Relaxed point defects in InGeSe (R-3m)

Each is one defect in a periodic cell, named by the atoms that it adds and removes. Nearby atoms may have rearranged, and its site needn't be the most stable one. Unless it was free, the lattice is the bulk crystal's, which may come from another functional.

In in place of one Se atom (Ge16In17Se15, charge +3), relaxed in r2SCAN+rVV10:
48
Lattice="2.008 -10.4337 0 -10.0398 -3.4779 0 0 -4.6372 -11.7152" pbc="T T T"
Ge -6.029 -17.408 -11.494
Ge 0 -13.923 -11.509
Ge -0.004 -6.859 -11.358
Ge -4.02 -13.93 -11.293
Ge -6.008 -10.449 -11.31
Ge -4.041 -6.972 -11.325
Ge -7.989 -13.928 -11.246
Ge -2.051 -10.45 -11.202
In -0.282 -13.86 -8.904
In -7.802 -6.925 -8.897
In -6.044 -10.513 -8.674
In -3.997 -7.026 -8.684
In -0.004 -7.02 -8.714
In -8.021 -14.01 -8.627
In -4.027 -13.969 -8.639
In -2.069 -10.517 -8.569
Se -6.032 -15.244 -7.367
Se 0.016 -11.745 -7.388
Se -8.081 -11.635 -7.401
Se -6.069 -8.177 -7.413
Se -1.978 -8.129 -7.374
Se -3.973 -4.718 -7.377
Se -4.079 -11.686 -7.329
In 0.05 -4.488 -6.259
Se -3.975 -13.88 -4.356
Se -8.027 -13.818 -4.385
Se -5.995 -10.381 -4.399
Se -1.985 -10.354 -4.37
Se -4.063 -6.91 -4.387
Se -1.91 -3.489 -4.261
Se -8.132 -6.981 -4.207
Se -0.031 -6.796 -4.209
In -7.976 -11.506 -3.115
In -3.985 -11.548 -3.121
In 0.025 -11.499 -3.124
In -2.097 -8.064 -3.069
In -8.037 -4.534 -3.125
In -5.98 -8.137 -3.047
In -4.04 -4.653 -3.048
In -0.026 -4.588 -2.728
Ge -4.001 -11.57 -0.475
Ge -8.037 -11.548 -0.486
Ge -7.995 -4.671 -0.486
Ge -2.055 -1.192 -0.483
Ge -6.024 -8.116 -0.403
Ge -2.064 -8.078 -0.429
Ge -4.011 -4.642 -0.405
Ge -0.013 -4.634 -0.14

In in place of one Se atom (Ge16In17Se15, charge -1), relaxed in r2SCAN+rVV10:
48
Lattice="2.008 -10.4337 0 -10.0398 -3.4779 0 0 -4.6372 -11.7152" pbc="T T T"
Ge -6.044 -17.391 -11.376
Ge -8.039 -13.947 -11.295
Ge -4.074 -13.909 -11.32
Ge -6.064 -10.423 -11.332
Ge -2.064 -10.421 -11.287
Ge -4.034 -6.925 -11.336
Ge 0.016 -6.919 -11.279
Ge -0.032 -13.861 -11.192
In -8.38 -7.392 -8.783
In -8.001 -14.033 -8.668
In -4.065 -14.013 -8.686
In -5.958 -10.477 -8.694
In -1.99 -10.347 -8.663
In -4.006 -6.911 -8.71
In 0.408 -6.718 -8.658
In 0.326 -13.872 -8.54
Se -1.841 -7.904 -7.561
Se -6.058 -15.389 -7.525
Se -6.008 -8.139 -7.522
Se -3.976 -4.586 -7.513
Se -7.867 -11.747 -7.405
Se -3.972 -11.644 -7.445
Se -0.048 -11.478 -7.373
In -0.217 -4.842 -6.385
Se -8.034 -13.877 -4.358
Se -4.008 -13.876 -4.396
Se -6.026 -10.416 -4.35
Se -8.129 -7.006 -4.366
Se -4.064 -6.927 -4.352
Se -1.992 -10.378 -4.33
Se -0.055 -6.924 -4.216
Se -2.009 -3.411 -4.164
In -4.002 -11.569 -3.085
In -6.057 -8.114 -3.077
In -8.02 -4.626 -3.139
In -8.014 -11.582 -3.046
In 0.013 -11.461 -2.976
In -2.091 -8.094 -2.998
In -4.077 -4.633 -3.045
In -0.012 -4.622 -2.875
Ge -4.045 -11.575 -0.46
Ge -8.057 -4.63 -0.516
Ge -8.082 -11.611 -0.44
Ge -6.079 -8.101 -0.437
Ge -2.042 -8.115 -0.366
Ge -4.06 -4.613 -0.424
Ge -2.013 -1.093 -0.354
Ge -0.025 -4.625 -0.288

In in place of one Se atom (Ge16In17Se15, charge -3), relaxed in r2SCAN+rVV10:
48
Lattice="2.008 -10.4337 0 -10.0398 -3.4779 0 0 -4.6372 -11.7152" pbc="T T T"
Ge -4.025 -13.911 -11.353
Ge -2.026 -10.469 -11.356
Ge -8.047 -13.96 -11.303
Ge -6.053 -10.425 -11.299
Ge -4.002 -6.928 -11.326
Ge -6.029 -17.348 -11.232
Ge -0.007 -13.892 -11.195
Ge -0.005 -6.985 -11.237
In -8.043 -14.001 -8.665
In -4.063 -13.98 -8.736
In -6.054 -10.465 -8.667
In -2.025 -10.49 -8.739
In -4.001 -6.977 -8.694
In -8.34 -7.175 -8.551
In -0.02 -6.651 -8.576
In 0.302 -14.114 -8.541
Se -8.033 -11.683 -7.494
Se -4.026 -11.659 -7.479
Se -0.065 -11.599 -7.46
Se -2.029 -8.212 -7.515
Se -5.972 -8.149 -7.478
Se -4.063 -4.642 -7.515
Se -6.006 -15.09 -7.438
In 0.003 -4.708 -6.555
Se -1.967 -10.397 -4.396
Se 0.007 -6.867 -4.443
Se -8.004 -13.894 -4.325
Se -4.009 -13.849 -4.335
Se -6.027 -10.397 -4.298
Se -8.025 -6.887 -4.279
Se -4.035 -6.917 -4.321
Se -2.008 -3.427 -4.229
In -8.077 -11.571 -3.056
In -3.967 -11.522 -3.065
In -1.953 -8.077 -3.099
In 0.006 -11.501 -3.006
In -6.02 -8.079 -3.025
In -7.997 -4.56 -2.986
In -4.047 -4.609 -3.029
In 0.027 -4.635 -2.996
Ge -1.988 -8.153 -0.453
Ge -8.052 -11.628 -0.434
Ge -4.029 -11.593 -0.449
Ge -6.061 -8.111 -0.407
Ge -8.077 -4.597 -0.375
Ge -4.042 -4.624 -0.411
Ge -0.01 -4.644 -0.397
Ge -1.984 -1.117 -0.391

In in place of one Se atom (Ge16In17Se15, charge +2, atomic moments summing to 0.6 μB), relaxed in r2SCAN+rVV10:
48
Lattice="2.008 -10.4337 0 -10.0398 -3.4779 0 0 -4.6372 -11.7152" pbc="T T T"
Ge -6.062 -17.39 -11.481
Ge -0.018 -13.922 -11.398
Ge -0.025 -6.871 -11.417
Ge -4.025 -13.93 -11.275
Ge -6.017 -10.445 -11.324
Ge -4.047 -6.97 -11.336
Ge -8.001 -13.933 -11.24
Ge -2.056 -10.455 -11.21
In -7.995 -6.913 -8.867
In 0.142 -14.086 -8.757
In -0.097 -6.919 -8.783
In -6.074 -10.48 -8.688
In -4.058 -6.993 -8.688
In -8.063 -13.963 -8.61
In -3.996 -13.971 -8.635
In -2.04 -10.539 -8.58
Se -8.154 -11.554 -7.452
Se -6.056 -15.191 -7.371
Se 0.014 -11.762 -7.412
Se -4.102 -11.657 -7.364
Se -6.145 -8.137 -7.449
Se -2.011 -8.111 -7.42
Se -3.944 -4.689 -7.42
In 0.182 -4.623 -6.221
Se -3.952 -13.872 -4.373
Se -8.017 -13.823 -4.382
Se -5.993 -10.379 -4.388
Se -1.993 -10.361 -4.384
Se -4.047 -6.93 -4.372
Se -1.893 -3.502 -4.286
Se -8.082 -6.955 -4.166
Se -0.035 -6.829 -4.205
In -3.983 -11.552 -3.112
In -7.976 -11.513 -3.105
In 0.016 -11.513 -3.142
In -4.012 -4.653 -3.064
In -8.007 -4.512 -3.117
In -5.964 -8.136 -3.023
In -2.083 -8.087 -3.035
In -0.01 -4.595 -2.753
Ge -8.081 -11.56 -0.484
Ge -4.022 -11.572 -0.458
Ge -8.007 -4.65 -0.488
Ge -2.074 -1.158 -0.501
Ge -6.029 -8.125 -0.39
Ge -2.049 -8.101 -0.395
Ge -4.014 -4.641 -0.418
Ge -0.018 -4.643 -0.167

In in place of one Se atom (Ge16In17Se15, charge -2, atomic moments summing to 0.6 μB), relaxed in r2SCAN+rVV10:
48
Lattice="2.008 -10.4337 0 -10.0398 -3.4779 0 0 -4.6372 -11.7152" pbc="T T T"
Ge -6.025 -17.354 -11.293
Ge -8.045 -13.945 -11.294
Ge -4.042 -13.902 -11.33
Ge -6.06 -10.421 -11.314
Ge -2.047 -10.439 -11.32
Ge -4.022 -6.923 -11.335
Ge -0.002 -6.932 -11.292
Ge -0.027 -13.878 -11.179
In -8.042 -14.026 -8.665
In -4.079 -14.016 -8.707
In -6.01 -10.483 -8.679
In -2.02 -10.441 -8.696
In -8.306 -7.329 -8.66
In -3.998 -6.957 -8.706
In 0.183 -6.677 -8.652
In 0.28 -14.053 -8.516
Se -6.05 -15.253 -7.483
Se -7.973 -11.708 -7.461
Se -4.011 -11.672 -7.455
Se -5.958 -8.166 -7.475
Se -1.93 -8.076 -7.546
Se -4.052 -4.641 -7.493
Se -0.066 -11.577 -7.424
In -0.022 -4.751 -6.488
Se -4.005 -13.851 -4.367
Se -1.986 -10.375 -4.379
Se -8.016 -13.874 -4.342
Se -6.037 -10.398 -4.316
Se -8.063 -6.924 -4.303
Se -4.051 -6.918 -4.336
Se -0.015 -6.888 -4.327
Se -2.011 -3.418 -4.209
In -3.985 -11.533 -3.082
In -2.017 -8.077 -3.053
In -8.001 -4.573 -3.056
In -8.046 -11.575 -3.034
In 0.003 -11.478 -3.013
In -6.034 -8.087 -3.041
In -4.062 -4.616 -3.041
In 0.005 -4.614 -2.943
Ge -4.032 -11.57 -0.46
Ge -8.071 -11.617 -0.415
Ge -6.067 -8.105 -0.415
Ge -2.01 -8.126 -0.413
Ge -8.06 -4.594 -0.444
Ge -4.053 -4.616 -0.42
Ge -2.013 -1.094 -0.391
Ge -0.019 -4.628 -0.344

Ge in place of one In atom (Ge17In15Se16, charge -1), relaxed in r2SCAN+rVV10:
48
Lattice="2.008 -10.4337 0 -10.0398 -3.4779 0 0 -4.6372 -11.7152" pbc="T T T"
Ge -6.027 -17.372 -11.329
Ge -8.022 -13.923 -11.325
Ge -3.992 -13.912 -11.295
Ge -1.993 -10.45 -11.298
Ge -6.01 -10.44 -11.316
Ge -3.996 -6.956 -11.329
Ge -0.01 -6.955 -11.319
Ge 0.069 -13.937 -11.082
In -8.059 -13.95 -8.702
In -4.026 -13.993 -8.668
In -6.028 -10.478 -8.695
In -1.981 -10.459 -8.663
In -8.069 -6.99 -8.703
In -4.041 -6.991 -8.708
In -0.018 -6.964 -8.69
Ge -0.107 -13.923 -8.333
Se -8.034 -11.623 -7.45
Se -6.044 -8.17 -7.459
Se -6.07 -15.113 -7.426
Se -4.007 -11.648 -7.44
Se -2.03 -8.125 -7.428
Se 0.04 -4.694 -7.377
Se 0.027 -11.463 -7.304
Se -4.216 -4.83 -7.292
Se -8.019 -13.87 -4.312
Se -4.009 -13.863 -4.294
Se -6.002 -10.379 -4.341
Se -2.001 -10.375 -4.306
Se -8.017 -6.912 -4.3
Se -3.977 -6.94 -4.256
Se -0.008 -6.924 -4.3
Se -2 -3.44 -4.336
In 0.008 -11.555 -3.038
In -8.007 -11.546 -3.049
In -4.008 -11.534 -3.041
In -6.01 -8.087 -3.035
In -1.969 -8.097 -2.962
In -8.029 -4.592 -3.03
In -3.995 -4.6 -3.044
In 0.003 -4.602 -3.047
Ge -8.066 -11.598 -0.424
Ge -4.01 -11.585 -0.415
Ge -6.013 -8.12 -0.411
Ge -8.033 -4.63 -0.404
Ge -4.003 -4.637 -0.417
Ge 0.002 -4.633 -0.415
Ge -2.011 -1.112 -0.409
Ge -1.935 -8.153 -0.338

Ge in place of one Se atom (Ge17In16Se15, charge +2), relaxed in r2SCAN+rVV10:
48
Lattice="2.008 -10.4337 0 -10.0398 -3.4779 0 0 -4.6372 -11.7152" pbc="T T T"
Ge -6.068 -17.346 -11.438
Ge -6.02 -10.416 -11.363
Ge -4.043 -6.941 -11.357
Ge -0.014 -6.846 -11.425
Ge -4.018 -13.905 -11.325
Ge 0.013 -13.902 -11.296
Ge -7.984 -13.926 -11.243
Ge -2.05 -10.444 -11.219
In -8.362 -6.985 -8.792
In -0.086 -7.012 -8.815
In -3.955 -13.959 -8.678
In -6.068 -10.428 -8.721
In -4.093 -6.95 -8.708
In 0.438 -14.061 -8.644
In -8.018 -13.924 -8.606
In -2.028 -10.531 -8.587
Se -8.13 -11.514 -7.451
Se -6.236 -8.075 -7.546
Se -3.84 -4.636 -7.493
Se -6.009 -15.165 -7.421
Se 0.043 -11.692 -7.411
Se -4.104 -11.636 -7.404
Se -2.036 -8.089 -7.436
Ge 0.027 -4.568 -5.89
Se -3.938 -13.884 -4.41
Se -8.008 -13.796 -4.434
Se -5.979 -10.401 -4.417
Se -1.974 -10.365 -4.408
Se -4.042 -6.955 -4.374
Se -8.125 -6.947 -4.269
Se -1.861 -3.488 -4.293
Se -0.026 -6.78 -4.232
In -3.964 -11.564 -3.125
In -7.965 -11.509 -3.114
In 0.051 -11.449 -3.131
In -5.989 -8.162 -3.065
In -4.027 -4.68 -3.076
In -8.015 -4.488 -3.141
In -2.053 -8.097 -3.037
In 0.02 -4.583 -2.705
Ge -8.092 -11.552 -0.488
Ge -4.032 -11.563 -0.472
Ge -8.008 -4.598 -0.502
Ge -2.065 -1.116 -0.484
Ge -6.037 -8.099 -0.422
Ge -1.997 -8.103 -0.379
Ge -4 -4.616 -0.425
Ge -0.003 -4.624 -0.133

Ge in place of one Se atom (Ge17In16Se15, charge +4), loosely relaxed in r2SCAN+rVV10:
48
Lattice="2.008 -10.4337 0 -10.0398 -3.4779 0 0 -4.6372 -11.7152" pbc="T T T"
Ge -6.055 -17.404 -11.525
Ge 0.023 -13.93 -11.523
Ge -0.009 -6.884 -11.39
Ge -4.045 -13.954 -11.321
Ge -7.999 -13.936 -11.275
Ge -5.984 -10.443 -11.316
Ge -4.043 -6.97 -11.317
Ge -2.021 -10.474 -11.194
In -0.218 -13.909 -8.9
In -7.885 -6.974 -8.914
In -0.046 -7.166 -8.76
In -8.044 -14.005 -8.651
In -6.059 -10.518 -8.668
In -4.026 -7.035 -8.672
In -4.013 -13.975 -8.648
In -2.101 -10.539 -8.55
Se 0.046 -11.78 -7.368
Se -8.096 -11.65 -7.406
Se -6.124 -8.174 -7.43
Se -2.016 -8.16 -7.355
Se -3.974 -4.716 -7.395
Se -6.119 -15.289 -7.321
Se -4.107 -11.715 -7.317
Ge -9.838 -6.87 -6.131
Se -3.953 -13.883 -4.361
Se -8.01 -13.798 -4.355
Se -5.978 -10.374 -4.423
Se -1.974 -10.355 -4.367
Se -4.016 -6.902 -4.384
Se -0.037 -6.805 -4.299
Se -1.838 -3.397 -4.314
Se -8.125 -6.909 -4.18
In -8.005 -11.447 -3.16
In -3.971 -11.547 -3.135
In 0.033 -11.46 -3.099
In -5.902 -8.16 -3.058
In -2.025 -8.06 -3.072
In -4.024 -4.651 -3.053
In -8.017 -4.466 -3.075
In -0.037 -4.647 -2.802
Ge -4.009 -11.597 -0.488
Ge -8.042 -11.545 -0.531
Ge -2.058 -1.194 -0.469
Ge -6.041 -8.107 -0.405
Ge -2.057 -8.105 -0.404
Ge -7.989 -4.675 -0.45
Ge -3.971 -4.638 -0.383
Ge -0.012 -4.654 -0.197

Ge in place of one Se atom (Ge17In16Se15, charge -2), relaxed in r2SCAN+rVV10:
48
Lattice="2.008 -10.4337 0 -10.0398 -3.4779 0 0 -4.6372 -11.7152" pbc="T T T"
Ge -4.011 -13.888 -11.362
Ge -2.005 -10.431 -11.354
Ge -8.041 -13.921 -11.322
Ge -6.038 -10.41 -11.31
Ge -4 -6.921 -11.316
Ge -6.03 -17.352 -11.21
Ge -0.003 -13.888 -11.188
Ge 0.002 -6.966 -11.223
In -8.042 -13.964 -8.691
In -4.032 -13.949 -8.744
In -6.035 -10.456 -8.68
In -2.005 -10.471 -8.735
In -4.01 -6.979 -8.689
In -0.005 -6.761 -8.561
In 0.221 -14.071 -8.523
In -8.269 -7.114 -8.531
Se -6.004 -15.073 -7.467
Se -8.008 -11.666 -7.463
Se -4.007 -11.637 -7.472
Se -0.035 -11.594 -7.452
Se -2.026 -8.193 -7.479
Se -5.988 -8.146 -7.46
Se -4.065 -4.652 -7.478
Ge -0.001 -4.724 -6.948
Se 0.018 -6.862 -4.395
Se -8.024 -13.858 -4.316
Se -4.021 -13.838 -4.317
Se -6.028 -10.377 -4.3
Se -1.994 -10.381 -4.333
Se -8.017 -6.856 -4.311
Se -4.006 -6.894 -4.313
Se -2.02 -3.391 -4.285
In -1.954 -8.052 -3.076
In 0.015 -4.573 -3.058
In -8.059 -11.541 -3.037
In -4.003 -11.524 -3.036
In 0.007 -11.506 -3.004
In -6.02 -8.049 -3.048
In -8.022 -4.553 -2.997
In -4.026 -4.576 -3.041
Ge -8.05 -11.606 -0.404
Ge -4.033 -11.584 -0.414
Ge -6.045 -8.089 -0.426
Ge -1.972 -8.116 -0.438
Ge -8.068 -4.589 -0.372
Ge -4.028 -4.607 -0.417
Ge 0 -4.608 -0.43
Ge -1.981 -1.114 -0.38

Ge in place of one Se atom (Ge17In16Se15, charge +3, atomic moments summing to 0.6 μB), relaxed in r2SCAN+rVV10:
48
Lattice="2.008 -10.4337 0 -10.0398 -3.4779 0 0 -4.6372 -11.7152" pbc="T T T"
Ge -6.025 -17.447 -11.385
Ge -8.005 -13.956 -11.42
Ge 0.006 -13.963 -11.383
Ge 0.004 -6.958 -11.409
Ge -4.022 -13.965 -11.312
Ge -6.005 -10.498 -11.28
Ge -2.015 -10.472 -11.303
Ge -4.046 -7.016 -11.277
In -8.014 -13.884 -8.81
In -0.065 -7.041 -8.765
In 0.378 -14.223 -8.721
In -3.836 -13.906 -8.681
In -2.109 -10.431 -8.655
In -8.323 -7.165 -8.746
In -6.067 -10.494 -8.644
In -4.133 -7.014 -8.642
Se 0.059 -11.751 -7.592
Se -6.057 -15.193 -7.537
Se -8.127 -11.634 -7.415
Se -6.216 -8.156 -7.433
Se -2.031 -8.109 -7.389
Se -3.848 -4.687 -7.446
Se -4.046 -11.649 -7.348
Ge -8.06 -15.98 -5.896
Se -3.985 -13.904 -4.374
Se -5.983 -10.426 -4.383
Se -3.97 -6.933 -4.367
Se -2.008 -10.409 -4.329
Se -8.021 -6.983 -4.311
Se -0.022 -6.918 -4.32
Se -2.002 -3.484 -4.311
Se -8.022 -13.957 -4.248
In -4.008 -11.606 -3.065
In -8.008 -11.434 -3.096
In -5.918 -8.131 -3.085
In -0.095 -11.609 -3.013
In -2.003 -8.107 -3.037
In -7.911 -4.663 -3.037
In -4.068 -4.677 -3.032
In -0.002 -4.625 -3.004
Ge -8.029 -11.656 -0.465
Ge -4.016 -11.632 -0.411
Ge -6.005 -8.138 -0.45
Ge -2.026 -8.147 -0.383
Ge -7.989 -4.69 -0.423
Ge -4.034 -4.672 -0.399
Ge -0.013 -4.675 -0.377
Ge -2.059 -1.216 -0.398

Ge in place of one Se atom (Ge17In16Se15, charge +1, atomic moments summing to 0.6 μB), loosely relaxed in r2SCAN+rVV10:
48
Lattice="2.008 -10.4337 0 -10.0398 -3.4779 0 0 -4.6372 -11.7152" pbc="T T T"
Ge -6.048 -17.388 -11.381
Ge -8.034 -13.91 -11.3
Ge -4.029 -13.881 -11.326
Ge -0.027 -13.877 -11.334
Ge -6.013 -10.421 -11.28
Ge -2.028 -10.427 -11.283
Ge -4.013 -6.939 -11.281
Ge -0.005 -6.934 -11.202
In -8.01 -13.998 -8.675
In -4.013 -13.902 -8.684
In -2.063 -10.458 -8.661
In -7.975 -6.996 -8.701
In -0.072 -13.836 -8.649
In -6.009 -10.462 -8.639
In -3.964 -6.948 -8.64
In 0.037 -7.11 -8.476
Ge -0.026 -4.667 -7.68
Se -5.98 -15.122 -7.443
Se -7.944 -11.721 -7.355
Se -4.024 -11.635 -7.36
Se -0.032 -11.552 -7.381
Se -5.973 -8.133 -7.423
Se -4.062 -4.631 -7.392
Se -2.056 -8.207 -7.333
Se -8.029 -13.863 -4.298
Se -4.022 -13.86 -4.272
Se -6 -10.367 -4.309
Se -1.978 -10.392 -4.259
Se -8.058 -6.9 -4.322
Se -4.03 -6.871 -4.34
Se 0.006 -6.845 -4.339
Se -1.979 -3.406 -4.306
In -8.027 -11.526 -3.087
In -6.017 -8.044 -3.056
In -2.015 -8.034 -3.091
In -4.013 -11.537 -3.039
In 0.04 -11.547 -2.989
In -8.047 -4.591 -3.021
In -3.997 -4.572 -3.042
In 0.003 -4.564 -2.992
Ge -8.058 -11.567 -0.452
Ge -2.038 -8.071 -0.452
Ge -4.012 -11.567 -0.384
Ge -6.045 -8.084 -0.411
Ge -8.046 -4.649 -0.37
Ge -4.023 -4.608 -0.4
Ge -0.018 -4.614 -0.348
Ge -2.001 -1.133 -0.349

Ge in place of one Se atom (Ge17In16Se15, charge -1, atomic moments summing to 0.5 μB), relaxed in r2SCAN+rVV10:
48
Lattice="2.008 -10.4337 0 -10.0398 -3.4779 0 0 -4.6372 -11.7152" pbc="T T T"
Ge -8.032 -13.912 -11.307
Ge -4.013 -13.885 -11.33
Ge -0.016 -13.878 -11.251
Ge -6.029 -10.411 -11.3
Ge -2.013 -10.422 -11.331
Ge -4.004 -6.925 -11.306
Ge -6.011 -17.354 -11.234
Ge -0.001 -6.94 -11.238
In -8.032 -13.985 -8.679
In -4.039 -13.939 -8.715
In -6.041 -10.459 -8.666
In -2.033 -10.483 -8.714
In -4 -6.974 -8.678
In 0.069 -13.989 -8.581
In -8.099 -7.021 -8.563
In -0.011 -6.966 -8.556
Se -5.999 -15.066 -7.413
Se -7.992 -11.699 -7.42
Se -4.021 -11.637 -7.434
Se -0.044 -11.579 -7.431
Se -5.959 -8.154 -7.419
Se -2.049 -8.216 -7.422
Se -4.091 -4.66 -7.435
Ge 0.002 -4.706 -7.33
Se -8.028 -13.844 -4.3
Se -4.022 -13.847 -4.295
Se -6.02 -10.365 -4.311
Se -1.99 -10.373 -4.319
Se -8.037 -6.872 -4.306
Se -4.013 -6.883 -4.332
Se 0.016 -6.875 -4.339
Se -1.994 -3.409 -4.313
In -6.017 -8.042 -3.052
In -1.992 -8.047 -3.068
In -8.028 -11.525 -3.031
In -4.001 -11.521 -3.036
In 0.012 -11.527 -3.023
In -8.035 -4.562 -3
In -4.007 -4.575 -3.048
In 0.01 -4.576 -3.028
Ge -8.034 -11.593 -0.401
Ge -4.021 -11.569 -0.412
Ge -6.036 -8.087 -0.422
Ge -2.007 -8.095 -0.442
Ge -8.051 -4.593 -0.367
Ge -4.025 -4.605 -0.419
Ge 0 -4.606 -0.401
Ge -1.993 -1.119 -0.389

Se in place of one In atom (Ge16In15Se17, charge +1), loosely relaxed in r2SCAN+rVV10:
48
Lattice="2.008 -10.4337 0 -10.0398 -3.4779 0 0 -4.6372 -11.7152" pbc="T T T"
Ge -5.983 -17.402 -11.338
Ge -8.006 -13.883 -11.31
Ge -4.043 -13.92 -11.322
Ge -6.009 -10.442 -11.306
Ge -2.008 -10.41 -11.3
Ge -4.028 -6.994 -11.324
Ge 0.034 -6.976 -11.328
Ge 0.025 -13.93 -11.227
In -7.977 -13.86 -8.697
In -4.092 -13.918 -8.707
In -6.032 -10.459 -8.672
In -2.037 -10.429 -8.678
In -4.053 -7.104 -8.72
In -0.012 -7.068 -8.723
In -7.963 -6.931 -8.732
Se -0.027 -13.943 -8.497
Se -4.11 -4.78 -7.503
Se -0.014 -4.657 -7.528
Se -6.044 -15.104 -7.383
Se -8.037 -11.577 -7.371
Se -4.011 -11.631 -7.4
Se 0.054 -11.472 -7.422
Se -6.064 -8.162 -7.373
Se -2.02 -8.127 -7.386
Se -8.043 -13.868 -4.283
Se -4.005 -13.882 -4.345
Se -6.051 -10.417 -4.274
Se -1.985 -10.382 -4.303
Se -3.967 -6.954 -4.277
Se -8.042 -6.917 -4.347
Se -0.009 -6.921 -4.283
Se -2.006 -3.405 -4.286
In -3.999 -11.566 -3.075
In -6.031 -8.07 -3.078
In -8.016 -4.605 -3.067
In -4.013 -4.614 -3.071
In 0.007 -4.591 -3.051
In -8.059 -11.568 -2.998
In -0.001 -11.53 -2.995
In -1.968 -8.104 -2.974
Ge -6.025 -8.095 -0.457
Ge -4.024 -4.653 -0.451
Ge -3.999 -11.587 -0.447
Ge -8.012 -4.644 -0.432
Ge 0.006 -4.646 -0.427
Ge -8.012 -11.578 -0.345
Ge -2.01 -8.11 -0.32
Ge -2.007 -1.182 -0.344

Se in place of one In atom (Ge16In15Se17, charge +3), loosely relaxed in r2SCAN+rVV10:
48
Lattice="2.008 -10.4337 0 -10.0398 -3.4779 0 0 -4.6372 -11.7152" pbc="T T T"
Ge 0.02 -13.914 -11.394
Ge -6.012 -17.413 -11.303
Ge -8.031 -13.896 -11.309
Ge -4.051 -13.92 -11.338
Ge -6.043 -10.425 -11.303
Ge -2 -10.393 -11.306
Ge -4.036 -6.963 -11.321
Ge 0.045 -6.962 -11.279
In -7.96 -13.916 -8.69
In -4.092 -13.899 -8.705
In -2.06 -10.442 -8.681
In -4.016 -7.107 -8.704
In 0 -7.054 -8.666
In -7.995 -6.966 -8.68
Se 0.018 -13.955 -8.552
In -6.066 -10.465 -8.644
Se 0.024 -11.66 -7.453
Se -3.96 -4.661 -7.544
Se -6.008 -15.115 -7.373
Se -4.026 -11.624 -7.403
Se -2.006 -8.162 -7.367
Se -6.034 -8.142 -7.365
Se -0.03 -4.663 -7.389
Se -8.052 -11.651 -7.345
Se -8.049 -13.871 -4.31
Se -4.002 -13.876 -4.3
Se -6.028 -10.396 -4.285
Se -8.042 -6.927 -4.324
Se -0.002 -6.908 -4.262
Se -1.992 -10.397 -4.236
Se -3.991 -6.929 -4.21
Se -2.015 -3.419 -4.248
In -8.033 -4.601 -3.074
In -8.031 -11.57 -3.042
In -4.025 -11.566 -3.04
In 0.023 -11.541 -2.994
In -6.05 -8.075 -3.046
In -1.97 -8.093 -2.997
In -4.024 -4.586 -3.017
In 0.009 -4.582 -3.025
Ge -7.994 -11.571 -0.38
Ge -4.031 -11.597 -0.402
Ge -6.046 -8.092 -0.402
Ge -8.035 -4.633 -0.43
Ge -4.037 -4.641 -0.383
Ge 0.007 -4.62 -0.4
Ge -2.031 -8.091 -0.303
Ge -1.993 -1.199 -0.333

Se in place of one In atom (Ge16In15Se17, charge -1), relaxed in r2SCAN+rVV10:
48
Lattice="2.008 -10.4337 0 -10.0398 -3.4779 0 0 -4.6372 -11.7152" pbc="T T T"
Ge -0.002 -13.706 -11.543
Ge -8.025 -13.868 -11.375
Ge -2.061 -10.382 -11.385
Ge -6.032 -10.384 -11.292
Ge -6.061 -17.367 -11.224
Ge -4.05 -13.906 -11.201
Ge -4.024 -6.878 -11.206
Ge -0.014 -6.908 -11.206
Se 0.452 -13.79 -9.18
In -7.991 -14.017 -8.77
In -2.127 -10.526 -8.787
In -6.054 -10.508 -8.662
In -3.934 -14.095 -8.558
In -8.202 -7.11 -8.566
In -4.015 -6.923 -8.553
In 0.007 -6.946 -8.551
Se -0.032 -11.889 -7.775
Se -6.088 -15.167 -7.415
Se -8.026 -11.766 -7.437
Se -4.035 -11.688 -7.427
Se -1.985 -8.285 -7.434
Se -6.018 -8.211 -7.442
Se -4.134 -4.787 -7.174
Se 0.225 -4.916 -7.02
Se -5.947 -10.345 -4.378
Se -8.047 -13.893 -4.331
Se -4.064 -13.836 -4.288
Se -1.994 -10.432 -4.293
Se -8.011 -6.902 -4.269
Se -4.012 -6.869 -4.337
Se -2.008 -3.389 -4.275
Se -0.018 -6.927 -4.242
In -7.946 -11.539 -3.153
In -2.065 -8.101 -3.066
In -4.028 -11.541 -2.988
In 0.019 -11.53 -2.96
In -5.976 -8.063 -3.035
In -8.048 -4.59 -3.003
In -4.037 -4.554 -3.049
In 0.003 -4.573 -3.028
Ge -7.951 -11.513 -0.557
Ge -2.149 -8.059 -0.466
Ge -4.05 -11.564 -0.351
Ge -6.002 -8.059 -0.401
Ge -8.068 -4.595 -0.377
Ge -0.026 -4.569 -0.401
Ge -4.061 -4.527 -0.416
Ge -2.016 -1.072 -0.329

Se in place of one In atom (Ge16In15Se17, charge -3), relaxed in r2SCAN+rVV10:
48
Lattice="2.008 -10.4337 0 -10.0398 -3.4779 0 0 -4.6372 -11.7152" pbc="T T T"
Ge 0.091 -13.975 -11.536
Ge -8.066 -13.944 -11.293
Ge -6.036 -10.414 -11.311
Ge -0.029 -6.955 -11.29
Ge -3.984 -6.902 -11.315
Ge -6.038 -17.374 -11.233
Ge -4.024 -13.93 -11.19
Ge -2.002 -10.414 -11.244
Se 0.693 -14.399 -9.332
In -8.231 -14.017 -8.651
In -6.102 -10.413 -8.692
In -4.009 -6.759 -8.673
In -3.997 -14.003 -8.555
In -1.959 -10.427 -8.596
In -8.36 -7.018 -8.594
In -0.175 -6.617 -8.65
Se -8.12 -11.621 -7.606
Se -6.013 -8.072 -7.593
Se -6.145 -15.08 -7.451
Se -4.076 -11.58 -7.484
Se -2.06 -8.042 -7.459
Se -0.097 -11.551 -7.296
Se -4.18 -4.683 -7.206
Se -9.58 -8.401 -6.809
Se -7.989 -13.882 -4.393
Se -5.984 -10.35 -4.385
Se -2.003 -3.515 -4.418
Se -4.019 -13.847 -4.253
Se -2.045 -10.372 -4.316
Se -4.007 -6.932 -4.254
Se -0.031 -6.997 -4.235
Se -7.986 -6.904 -4.214
In 0.015 -11.615 -3.209
In -7.955 -11.568 -3.12
In -0.01 -4.625 -3.052
In -4.037 -11.518 -3.005
In -5.99 -8.106 -2.962
In -8.043 -4.568 -2.992
In -3.983 -4.587 -3.019
In -2.042 -8.117 -2.925
Ge -1.996 -1.216 -0.608
Ge -7.97 -11.569 -0.531
Ge -4.036 -11.577 -0.381
Ge -8.069 -4.607 -0.388
Ge -4.013 -4.606 -0.382
Ge -0.014 -4.629 -0.424
Ge -6.033 -8.128 -0.334
Ge -2.032 -8.115 -0.316
